Relaxed structures from a DFT study of these cases, among others:
- the reaction Zr(CH3)2* + F* + CH4(g) → Zr(CH3)3* + HF(g) at a top Zr atom (originally bonded to 6 F) on β-ZrF4(-111)
- the reaction Zr(CH3)3* + F* → Zr vacancy + ZrF(CH3)3(g) at a top Zr atom (originally bonded to 6 F) on β-ZrF4(-111)
- the reaction Zr* + 4 F* → Zr vacancy + ZrF4(g) at a top Zr atom (originally bonded to 6 F) on β-ZrF4(-111)
- the reaction Zr* + 4 F* + 3 CH4(g) → Zr vacancy + ZrF(CH3)3(g) + 3 HF(g) at a top Zr atom (originally bonded to 6 F) on β-ZrF4(-111)
- the etch reaction ZrF4(s) + 3 CH4(g) → ZrF(CH3)3(g) + 3 HF(g) of bulk ZrF4 (C2/c)
- the reaction Zr(CH3)2* + F* + Al(CH3)3(g) → Zr(CH3)3* + AlF(CH3)2(g) at a top Zr atom (originally bonded to 6 F) on β-ZrF4(-111)
- the reaction Zr* + 4 F* + 3 Al(CH3)3(g) → Zr vacancy + ZrF(CH3)3(g) + 3 AlF(CH3)2(g) at a top Zr atom (originally bonded to 6 F) on β-ZrF4(-111)
- a top Zr atom (originally bonded to 6 F) carrying 2 CH3 (the surface has 2 F fewer) on β-ZrF4(-111)

They can include metastable forms and reference structures, such as a clean host or a free molecule. Learned potentials proposed many of the starting structures, and made any amorphous part.

A slab (C3F105H9Zr27), relaxed in r2SCAN+rVV10 with the first 40 atoms held:
144
Lattice="12.5928 0 0 -5.6259 14.2797 0 0 0 30" pbc="T T F"
F 6.562 5.092 6
F 6.148 13.282 6.018
F -0.37 8.184 6.238
F 1.135 10.67 6.421
F 6.27 8.835 6.526
F -0.159 4.394 6.559
F 0.443 13.901 6.705
F 3.51 0.959 6.776
F 0.489 1.557 6.794
F 4.364 11.042 6.801
F -3.847 11.376 6.829
F 8.179 2.036 6.931
F 2.119 6.652 6.933
F -2.265 6.295 7.135
F 5.268 2.695 7.272
Zr 12.093 0.12 7.498
Zr 0.02 9.569 7.461
F -1.667 10.677 7.642
F 10.385 1.208 7.726
Zr 5.885 4.556 7.659
F 4.163 5.598 7.713
Zr 5.387 9.849 7.846
Zr 4.942 0.502 7.925
Zr -1.109 5.087 8.024
F 9.955 3.728 8.215
F 3.912 8.376 8.154
F -2.123 13.208 8.306
F -4.617 13.315 8.34
F 6.993 10.913 8.529
F 7.528 3.866 8.616
F 1.436 8.527 8.563
Zr -3.421 11.593 8.655
F 5.202 13.104 8.728
Zr 8.681 2.07 8.759
F 0.542 6.084 8.799
Zr 2.582 6.747 8.757
F -1.248 8.412 8.835
F 6.688 1.378 8.873
F 6.454 6.139 8.859
F 0.396 10.797 9.154
F 6.251 8.585 9.336
F -0.137 1.083 9.425
F -3.425 9.608 9.366
F 0.065 13.374 9.41
F 8.808 0.083 9.461
F 3.96 1.591 9.539
F -0.354 3.694 9.488
F 4.38 10.827 9.53
F 5.004 4.014 9.563
F 2.642 4.789 9.663
F -1.999 6.091 9.774
F 4.312 6.815 10.062
F 8.27 7.315 10.127
F 10.33 2.143 10.192
F -1.768 11.533 10.16
F 2.148 12.125 10.203
Zr -2.443 8.031 10.392
Zr 4.073 12.685 10.378
F 1.658 2.64 10.633
F -4.264 12.039 10.64
Zr 6.228 7.111 10.721
F 7.906 2.591 10.798
Zr 3.619 3.186 10.786
F 1.844 7.252 10.809
Zr 0.138 11.903 10.828
Zr -0.368 2.306 11.056
F 5.97 12.679 11.076
F 6.9 5.16 11.217
F -0.545 7.743 11.223
F 0.714 9.878 11.418
F 5.568 2.849 11.596
F 5.606 8.958 11.58
F 0.275 0.39 11.698
F -2.509 9.432 11.789
F -0.363 13.763 11.763
F -0.755 4.251 11.874
F 3.707 14.029 11.905
F 4.02 11.325 12.005
F 9.292 4.211 12.075
F 9.844 6.822 12.12
F 3.475 1.683 12.205
F 3.477 4.61 12.172
F 3.076 8.967 12.178
F -3.009 13.574 12.284
F 5.048 6.588 12.38
F 7.402 7.415 12.424
F 10.775 1.858 12.53
Zr 7.27 3.581 12.48
Zr 1.074 8.167 12.493
F -1.019 11.456 12.528
F 1.433 12.002 12.516
Zr -5.035 12.782 12.479
F 0.632 2.45 12.967
F 6.347 11.118 13.079
Zr -1.925 5.287 13.21
Zr 4.747 9.736 13.241
F -3.793 11.268 13.206
F -0.204 6.365 13.322
F 8.255 2.062 13.409
F 2.286 6.73 13.406
F -0.732 8.854 13.539
F 5.583 13.423 13.515
Zr -1.389 14.254 13.478
F 5.671 4.237 13.635
F 5.49 1.415 13.82
F 7.976 5.185 13.793
Zr 9.877 0.609 13.909
H 3.184 3.07 13.974
F 9.091 8.812 14.036
F 1.587 9.595 13.974
Zr -2.093 10.405 14.018
Zr 4.074 5.751 14.108
F -4.674 13.808 14.121
F 6.464 8.921 14.247
F 4.13 8.19 14.296
F 2.918 13.321 14.264
F 0.3 13.296 14.397
F 10.656 3.896 14.498
H 1.889 4.255 14.491
Zr 7.801 7.277 14.509
F 3.657 10.891 14.525
F -2.092 12.587 14.486
Zr 1.617 11.679 14.588
C 2.889 3.848 14.666
F 9.822 6.494 14.668
F 3.013 0.969 14.76
F 11.649 1.281 14.823
F 5.98 6.393 14.856
F -0.238 10.895 14.967
Zr 1.056 1.813 15.073
F 9.27 1.083 15.632
H 3.082 3.63 15.716
F -2.59 10.327 15.829
F 3.569 6.189 15.876
H 0.171 4.323 16.004
F 7.911 7.569 16.354
F 1.898 11.847 16.436
C 0.388 3.368 16.496
H -4.134 13.759 16.599
C 1.189 0.499 16.846
H -0.53 3.026 16.982
H 1.136 3.564 17.27
H 0.252 0.469 17.409
H 1.955 0.928 17.507

A slab (C3F105H9Zr27), relaxed in r2SCAN+rVV10 with the first 40 atoms held:
144
Lattice="12.5928 0 0 -5.6259 14.2797 0 0 0 30" pbc="T T F"
F 6.562 5.092 6
F 6.148 13.282 6.018
F -0.37 8.184 6.238
F 1.135 10.67 6.421
F 6.27 8.835 6.526
F -0.159 4.394 6.559
F 0.443 13.901 6.705
F 3.51 0.959 6.776
F 0.489 1.557 6.794
F 4.364 11.042 6.801
F -3.847 11.376 6.829
F 8.179 2.036 6.931
F 2.119 6.652 6.933
F -2.265 6.295 7.135
F 5.268 2.695 7.272
Zr 12.093 0.12 7.498
Zr 0.02 9.569 7.461
F -1.667 10.677 7.642
F 10.385 1.208 7.726
Zr 5.885 4.556 7.659
F 4.163 5.598 7.713
Zr 5.387 9.849 7.846
Zr 4.942 0.502 7.925
Zr -1.109 5.087 8.024
F 9.955 3.728 8.215
F 3.912 8.376 8.154
F -2.123 13.208 8.306
F -4.617 13.315 8.34
F 6.993 10.913 8.529
F 7.528 3.866 8.616
F 1.436 8.527 8.563
Zr -3.421 11.593 8.655
F 5.202 13.104 8.728
Zr 8.681 2.07 8.759
F 0.542 6.084 8.799
Zr 2.582 6.747 8.757
F -1.248 8.412 8.835
F 6.688 1.378 8.873
F 6.454 6.139 8.859
F 0.396 10.797 9.154
F -0.225 3.593 9.303
F 6.315 8.598 9.309
F -3.411 9.613 9.408
F 0.087 13.379 9.415
F 8.824 0.102 9.48
F -0.304 0.843 9.508
F 4.413 10.829 9.542
F 4.835 3.978 9.564
F 4.156 1.526 9.666
F 2.543 4.826 9.765
F -1.936 6.086 9.765
F 1.812 2.173 9.863
F 4.356 6.834 10.07
F 8.332 7.247 10.063
F 10.373 2.214 10.227
F -1.755 11.546 10.167
F 2.181 12.135 10.192
Zr -2.41 8.013 10.41
Zr 4.105 12.701 10.375
F -4.253 12.029 10.638
Zr 6.307 7.13 10.675
F 7.93 2.707 10.781
Zr 3.385 3.102 10.787
F 1.888 7.293 10.8
Zr 0.156 11.927 10.823
Zr -0.179 2.304 10.889
F 6.036 12.755 11.032
F -0.479 7.919 11.132
F 6.894 5.158 11.22
F 0.854 9.951 11.419
F 5.494 2.847 11.627
F -0.887 4.218 11.649
F 5.685 9.003 11.577
F 0.623 0.522 11.787
F -2.532 9.385 11.844
F -0.409 13.753 11.801
F 1.399 3.244 11.872
F 3.78 14.061 11.893
F 4.066 11.341 11.998
F -2.561 6.737 12.099
F 3.412 1.621 12.241
F 3.173 8.955 12.183
F 3.509 4.622 12.3
F 5.178 6.679 12.36
F 7.531 7.455 12.358
F -3.011 13.496 12.363
Zr 7.17 3.53 12.493
F 9.286 4.079 12.493
Zr 1.096 8.213 12.463
F -0.975 11.392 12.511
F 1.465 12.105 12.511
Zr -5.003 12.811 12.453
F 11.24 1.85 12.584
F -0.092 6.458 13.081
F 6.309 11.176 13.116
F 7.917 1.815 13.234
Zr -1.702 5.172 13.225
Zr 4.781 9.746 13.234
F -3.806 11.176 13.151
F 5.824 13.683 13.299
F 2.318 6.753 13.388
Zr 4.207 0.018 13.524
F -0.685 8.86 13.535
F 5.501 4.24 13.681
Zr 9.901 0.708 13.847
F 7.658 5.207 13.785
Zr 4.13 5.838 13.929
F 1.638 9.646 13.937
F 5.306 1.513 14.016
Zr -2.092 10.375 13.98
F 9.16 8.68 14.109
F 6.47 8.882 14.206
F 4.136 8.086 14.303
F 2.855 13.487 14.298
F -4.644 13.324 14.383
F 0.272 13.35 14.415
Zr 7.789 7.197 14.464
F 3.687 10.928 14.492
F -2.09 12.52 14.48
F 9.841 2.475 14.626
F -0.736 4.314 14.588
F 9.724 6.207 14.585
Zr 1.628 11.75 14.568
F 2.845 0.709 14.852
F 5.85 6.442 14.931
F -0.199 10.918 14.934
F 10.588 0.177 15.534
F 3.331 5.083 15.452
F -2.547 10.297 15.81
F 7.926 7.419 16.319
H 0.205 2.13 16.387
F 1.931 11.887 16.415
Zr -4.063 13.975 16.351
H 7.743 11.251 16.576
H 6.331 12.34 16.609
C 7.362 12.202 16.962
C 0.549 1.451 17.178
H -1.841 12.591 17.331
H 4.16 0.049 17.398
C -2.254 13.582 17.545
H -0.33 1.156 17.761
H 1.231 2.011 17.83
H 7.336 12.135 18.057
H -2.538 13.604 18.605

A slab (C3F105H9Zr27), relaxed in r2SCAN+rVV10 with the first 40 atoms held:
144
Lattice="12.5928 0 0 -5.6259 14.2797 0 0 0 30" pbc="T T F"
F 6.562 5.092 6
F 6.148 13.282 6.018
F -0.37 8.184 6.238
F 1.135 10.67 6.421
F 6.27 8.835 6.526
F -0.159 4.394 6.559
F 0.443 13.901 6.705
F 3.51 0.959 6.776
F 0.489 1.557 6.794
F 4.364 11.042 6.801
F -3.847 11.376 6.829
F 8.179 2.036 6.931
F 2.119 6.652 6.933
F -2.265 6.295 7.135
F 5.268 2.695 7.272
Zr 12.093 0.12 7.498
Zr 0.02 9.569 7.461
F -1.667 10.677 7.642
F 10.385 1.208 7.726
Zr 5.885 4.556 7.659
F 4.163 5.598 7.713
Zr 5.387 9.849 7.846
Zr 4.942 0.502 7.925
Zr -1.109 5.087 8.024
F 9.955 3.728 8.215
F 3.912 8.376 8.154
F -2.123 13.208 8.306
F -4.617 13.315 8.34
F 6.993 10.913 8.529
F 7.528 3.866 8.616
F 1.436 8.527 8.563
Zr -3.421 11.593 8.655
F 5.202 13.104 8.728
Zr 8.681 2.07 8.759
F 0.542 6.084 8.799
Zr 2.582 6.747 8.757
F -1.248 8.412 8.835
F 6.688 1.378 8.873
F 6.454 6.139 8.859
F 0.396 10.797 9.154
F -0.218 3.575 9.267
F 6.245 8.564 9.337
F 4.77 3.985 9.441
F -3.424 9.618 9.398
F 0.096 13.361 9.387
F 8.842 0.108 9.489
F 12.262 0.832 9.521
F 4.424 10.83 9.541
F 4.136 1.516 9.655
F 2.482 4.8 9.666
F -1.955 6.096 9.778
F 1.775 2.137 9.866
F 4.322 6.789 10.078
F 8.29 7.286 10.119
F 10.357 2.235 10.232
F -1.742 11.545 10.167
F 2.195 12.137 10.187
Zr -2.43 8.036 10.399
Zr 4.128 12.689 10.371
F -4.239 12.088 10.629
Zr 3.37 3.153 10.726
Zr 6.244 7.084 10.726
F 1.878 7.282 10.819
Zr 0.173 11.928 10.813
Zr -0.166 2.319 10.867
F 7.861 2.534 10.917
F 6.005 12.923 11.129
F -0.494 7.91 11.168
F 6.773 5.119 11.319
F 0.857 9.954 11.418
F 5.405 3.009 11.457
F -0.88 4.209 11.609
F 5.701 8.986 11.603
F 1.396 3.274 11.844
F -2.519 9.421 11.832
F -0.289 13.786 11.761
F 0.593 0.596 11.852
F 3.702 14.05 11.904
F 4.106 11.358 11.978
F 3.537 4.73 12.055
F -2.627 6.839 12.101
F 3.158 8.979 12.197
F 3.478 1.728 12.278
F 9.209 4.247 12.288
F -2.862 13.622 12.275
F 5.028 6.736 12.439
F 7.468 7.354 12.403
Zr 1.116 8.226 12.474
F -0.944 11.404 12.507
F 1.507 12.122 12.517
Zr -4.921 12.873 12.509
F 11.162 1.869 12.609
Zr 7.045 3.398 12.564
Zr -1.799 5.211 13.103
F -0.116 6.394 13.124
F 6.379 11.224 13.109
F -3.708 11.256 13.132
Zr 4.815 9.764 13.258
Zr 4.326 0.138 13.436
F 6.032 1.645 13.352
F 2.313 6.796 13.446
F 5.769 13.65 13.521
F 8.479 2.161 13.557
F -0.674 8.851 13.562
Zr 9.919 0.671 13.749
F 5.405 4.159 13.726
F 7.632 5.047 13.889
F 1.614 9.693 13.947
Zr 4.031 5.704 13.966
Zr -2.074 10.375 13.959
F -3.425 8.699 14.133
F 6.525 8.901 14.197
F -4.492 13.524 14.24
F 2.905 3.949 14.341
F 4.118 8.337 14.41
F 3.67 11.029 14.445
F -1.954 12.78 14.388
F 0.4 13.507 14.379
F 2.974 13.529 14.388
F -1.386 3.953 14.455
F 9.692 6.23 14.541
Zr 7.762 7.154 14.477
Zr 1.635 11.776 14.562
F 5.836 6.456 14.808
F 3.692 1.352 14.883
F -0.217 11.007 14.918
F 10.407 1.194 15.485
F 3.569 5.832 15.814
F -2.593 10.484 15.758
H 0.602 0.99 16.164
Zr 2.627 2.973 16.197
H 0.967 5.255 16.224
F 7.887 7.377 16.335
F 1.921 11.944 16.411
H -0.037 3.839 16.619
C 0.947 4.294 16.749
H 2.088 0.289 16.825
C 1.476 1.195 16.789
H 5.2 3.395 17.143
C 4.245 3.232 17.658
H 1.111 1.409 17.803
H 1.076 4.509 17.821
H 4.353 2.344 18.291
H 4.064 4.1 18.3

A slab (C3F105H9Zr27), relaxed in r2SCAN+rVV10 with the first 40 atoms held:
144
Lattice="12.5928 0 0 -5.6259 14.2797 0 0 0 30" pbc="T T F"
F 6.562 5.092 6
F 6.148 13.282 6.018
F -0.37 8.184 6.238
F 1.135 10.67 6.421
F 6.27 8.835 6.526
F -0.159 4.394 6.559
F 0.443 13.901 6.705
F 3.51 0.959 6.776
F 0.489 1.557 6.794
F 4.364 11.042 6.801
F -3.847 11.376 6.829
F 8.179 2.036 6.931
F 2.119 6.652 6.933
F -2.265 6.295 7.135
F 5.268 2.695 7.272
Zr 12.093 0.12 7.498
Zr 0.02 9.569 7.461
F -1.667 10.677 7.642
F 10.385 1.208 7.726
Zr 5.885 4.556 7.659
F 4.163 5.598 7.713
Zr 5.387 9.849 7.846
Zr 4.942 0.502 7.925
Zr -1.109 5.087 8.024
F 9.955 3.728 8.215
F 3.912 8.376 8.154
F -2.123 13.208 8.306
F -4.617 13.315 8.34
F 6.993 10.913 8.529
F 7.528 3.866 8.616
F 1.436 8.527 8.563
Zr -3.421 11.593 8.655
F 5.202 13.104 8.728
Zr 8.681 2.07 8.759
F 0.542 6.084 8.799
Zr 2.582 6.747 8.757
F -1.248 8.412 8.835
F 6.688 1.378 8.873
F 6.454 6.139 8.859
F 0.396 10.797 9.154
F -0.225 3.594 9.304
F 6.315 8.597 9.309
F -3.411 9.613 9.407
F 0.087 13.379 9.415
F 8.824 0.102 9.48
F -0.304 0.842 9.508
F 4.413 10.829 9.542
F 4.835 3.978 9.564
F 4.156 1.527 9.664
F 2.543 4.825 9.763
F -1.937 6.086 9.765
F 1.811 2.173 9.863
F 4.356 6.834 10.069
F 8.332 7.246 10.063
F 10.373 2.214 10.227
F -1.756 11.546 10.167
F 2.18 12.135 10.192
Zr -2.41 8.013 10.41
Zr 4.105 12.701 10.375
F -4.255 12.029 10.638
Zr 6.307 7.13 10.675
F 7.931 2.707 10.782
Zr 3.386 3.101 10.786
F 1.888 7.293 10.8
Zr 0.156 11.927 10.823
Zr -0.179 2.304 10.89
F 6.036 12.756 11.033
F -0.479 7.917 11.132
F 6.893 5.157 11.22
F 0.853 9.95 11.418
F 5.495 2.846 11.626
F 5.685 9.003 11.576
F -0.886 4.218 11.65
F 0.622 0.522 11.788
F -2.533 9.384 11.844
F -0.411 13.754 11.8
F 1.399 3.244 11.871
F 3.78 14.061 11.893
F 4.065 11.34 11.997
F -2.561 6.736 12.1
F 3.414 1.62 12.237
F 3.173 8.955 12.184
F 3.509 4.622 12.299
F 5.177 6.679 12.36
F 7.531 7.455 12.358
F -3.013 13.495 12.363
Zr 7.17 3.53 12.492
F 9.286 4.078 12.494
Zr 1.095 8.212 12.464
F -0.976 11.392 12.511
F 1.463 12.103 12.511
Zr -5.003 12.81 12.454
F 11.24 1.85 12.583
F -0.093 6.458 13.083
F -3.807 11.175 13.149
F 6.308 11.176 13.116
F 7.918 1.815 13.236
Zr -1.703 5.172 13.226
Zr 4.78 9.745 13.233
F 5.824 13.685 13.299
F 2.317 6.752 13.389
Zr 4.206 0.017 13.523
F -0.686 8.86 13.535
F 5.501 4.239 13.679
Zr 9.899 0.708 13.847
F 7.657 5.207 13.785
Zr 4.129 5.836 13.928
F 1.636 9.645 13.936
F 5.302 1.513 14.02
Zr -2.093 10.377 13.981
F 9.16 8.679 14.109
F 6.469 8.881 14.205
F 4.134 8.087 14.304
F 2.854 13.485 14.297
F -4.647 13.313 14.389
F 0.273 13.349 14.414
Zr 7.788 7.197 14.464
F 3.685 10.927 14.492
F -2.088 12.522 14.479
F 9.843 2.475 14.627
F -0.735 4.315 14.589
F 9.723 6.206 14.587
Zr 1.628 11.749 14.568
F 2.83 0.718 14.831
F 5.848 6.44 14.932
F -0.201 10.917 14.935
F 3.331 5.071 15.447
F 10.584 0.174 15.533
F -2.552 10.303 15.809
H 0.152 2.167 16.31
F 7.92 7.424 16.319
Zr -4.089 14.024 16.342
F 1.929 11.888 16.416
H 6.352 12.316 16.638
H 7.81 11.292 16.702
C 7.38 12.247 17.017
C 0.512 1.516 17.117
H -1.788 12.741 17.295
H 4.09 0.218 17.425
C -2.27 13.693 17.541
H -0.357 1.231 17.72
H 1.195 2.106 17.741
H 7.331 12.247 18.114
H -2.557 13.656 18.6
